Relaxed structures: P63/mmc Dy(10-10) on Pnma GeSe(001)

2 cells of Dy(10-10) on 1 of GeSe(001), with [1-210] along [010]; the film is strained by +4.6% and −2.0% in the plane and −1.0% along its normal. The learned potential PET-MAD placed the film on the substrate, for up to three pairs of terminations. DFT then relaxed up to 6 Å on each side of the interface, with the rest of the substrate held and the rest of the film rigid, and the same atoms of each slab alone.

The interface (Dy16Ge20Se20), relaxed in r2SCAN+rVV10:
56
Lattice="3.7854 0 0 0 10.9043 0 0 0 48" pbc="T T F"
Ge 2.84 0.512 6.647
Se 2.836 9.196 7.927
Se 0.948 1.534 8.007
Ge 0.944 4.102 8.472
Ge 0.943 9.579 9.607
Se 2.836 3.809 10.14
Se 0.947 7.088 10.222
Ge 2.839 1.29 10.793
Ge 2.841 6.818 11.917
Se 0.946 1.612 12.479
Se 2.839 9.292 12.582
Ge 0.946 4.108 13.062
Ge 0.946 9.56 14.284
Se 2.839 3.84 14.764
Se 0.946 7.064 14.867
Ge 2.839 1.344 15.347
Ge 2.839 6.796 16.57
Se 0.946 1.612 17.05
Se 2.839 9.292 17.153
Ge 0.946 4.108 17.633
Ge 0.946 9.56 18.855
Se 2.839 3.84 19.335
Se 0.946 7.064 19.438
Ge 2.839 1.344 19.918
Ge 2.839 6.796 21.141
Se 0.946 1.612 21.621
Se 2.839 9.292 21.724
Ge 0.946 4.108 22.204
Ge 0.946 9.56 23.427
Se 2.839 3.84 23.906
Se 0.946 7.045 23.941
Ge 2.839 1.317 24.538
Ge 2.839 6.787 25.66
Se 2.839 9.408 26.112
Se 0.946 1.641 26.286
Ge 0.946 4.473 27.48
Ge 0.946 10.319 27.537
Se 0.945 6.957 28.144
Se 2.838 3.726 29.272
Ge 2.837 7.804 29.782
Dy 0.945 5.536 30.699
Dy 0.944 10.066 30.676
Dy 2.837 2.371 31.784
Dy 2.837 7.79 32.488
Dy 2.836 10.62 33.928
Dy 2.836 5.027 34.081
Dy 0.943 2.354 34.914
Dy 0.943 7.846 35.225
Dy 0.944 5.101 37.18
Dy 0.944 10.553 37.18
Dy 2.835 2.376 38.18
Dy 2.835 7.828 38.18
Dy 2.829 5.099 40.186
Dy 2.829 10.551 40.186
Dy 0.937 2.376 41.224
Dy 0.937 7.829 41.224

The strained slab of P63/mmc Dy(10-10) alone (Dy16), relaxed in r2SCAN+rVV10:
16
Lattice="3.7854 0 0 0 10.9043 0 0 0 24" pbc="T T F"
Dy 0.938 5.078 6.938
Dy 0.938 10.531 6.939
Dy 2.831 2.353 8.009
Dy 2.831 7.805 8.008
Dy 2.831 5.079 9.928
Dy 2.831 10.531 9.928
Dy 0.938 2.353 10.953
Dy 0.938 7.805 10.953
Dy 0.942 5.079 13.104
Dy 0.942 10.531 13.104
Dy 2.833 2.354 14.104
Dy 2.833 7.806 14.104
Dy 2.827 5.077 16.11
Dy 2.827 10.53 16.11
Dy 0.935 2.355 17.148
Dy 0.935 7.807 17.148
